Relaxed point defects in VSc6Ge2S6 (Fm-3m)

Each is one defect in a periodic cell, named by the atoms that it adds and removes. Nearby atoms may have rearranged, and its site needn't be the most stable one. Unless it was free, the lattice is the bulk crystal's, which may come from another functional.

One interstitial He atom (Ge8HeS24Sc24V4), relaxed in r2SCAN with the lattice free:
61
Lattice="-10.5572 0 0 5.2786 5.2786 10.5553 0 21.1144 21.1107" pbc="T T T"
Ge -7.939 2.619 2.66
Sc -5.299 2.619 2.661
Ge -2.659 2.619 2.66
Sc -0.02 2.616 2.656
S -5.299 2.706 5.299
S -7.826 5.258 5.299
V -5.299 5.258 5.299
S -2.772 5.258 5.299
He -0.02 5.259 5.298
S -5.299 5.258 7.851
Sc -2.662 5.258 7.941
Sc 2.621 5.258 7.941
Ge -7.939 7.897 7.938
Sc -5.299 7.897 7.937
Ge -2.66 7.897 7.938
Sc -0.021 7.9 7.941
S -0.021 5.258 8.061
S -0.021 7.81 10.58
Sc -2.66 7.897 10.577
Sc 2.619 7.897 10.577
S -5.299 7.985 10.573
S -7.851 10.537 10.573
V -5.299 10.537 10.561
S -2.747 10.537 10.573
S -5.299 10.537 13.092
Sc -2.657 10.537 13.212
Sc 2.616 10.537 13.212
Ge -7.938 13.176 13.215
Sc -5.299 13.179 13.212
Ge -2.66 13.176 13.215
Sc -0.02 13.176 13.216
S -0.02 10.537 13.302
S -0.02 13.089 15.854
Sc -2.657 13.178 15.854
Sc 2.617 13.178 15.854
S -5.299 13.289 15.854
S -7.852 15.815 15.854
V -5.299 15.815 15.854
S -2.747 15.815 15.854
S -5.299 15.815 18.406
Sc -2.66 15.815 18.492
Sc 2.618 15.815 18.492
Ge -7.938 18.455 18.493
Sc -5.299 18.452 18.497
Ge -2.66 18.455 18.493
Sc -0.021 18.454 18.492
S -0.021 15.815 18.572
S -0.021 18.367 21.128
S -5.299 18.542 21.136
Sc -2.66 18.455 21.132
Sc 2.619 18.454 21.132
S -7.851 21.094 21.136
V -5.299 21.094 21.147
S -2.747 21.094 21.136
S -5.299 21.094 23.692
Sc -2.66 21.094 23.771
Sc 2.619 21.094 23.771
S -0.02 21.094 23.858
S -0.02 23.621 26.41
Sc -2.662 23.731 26.41
Sc 2.621 23.731 26.41
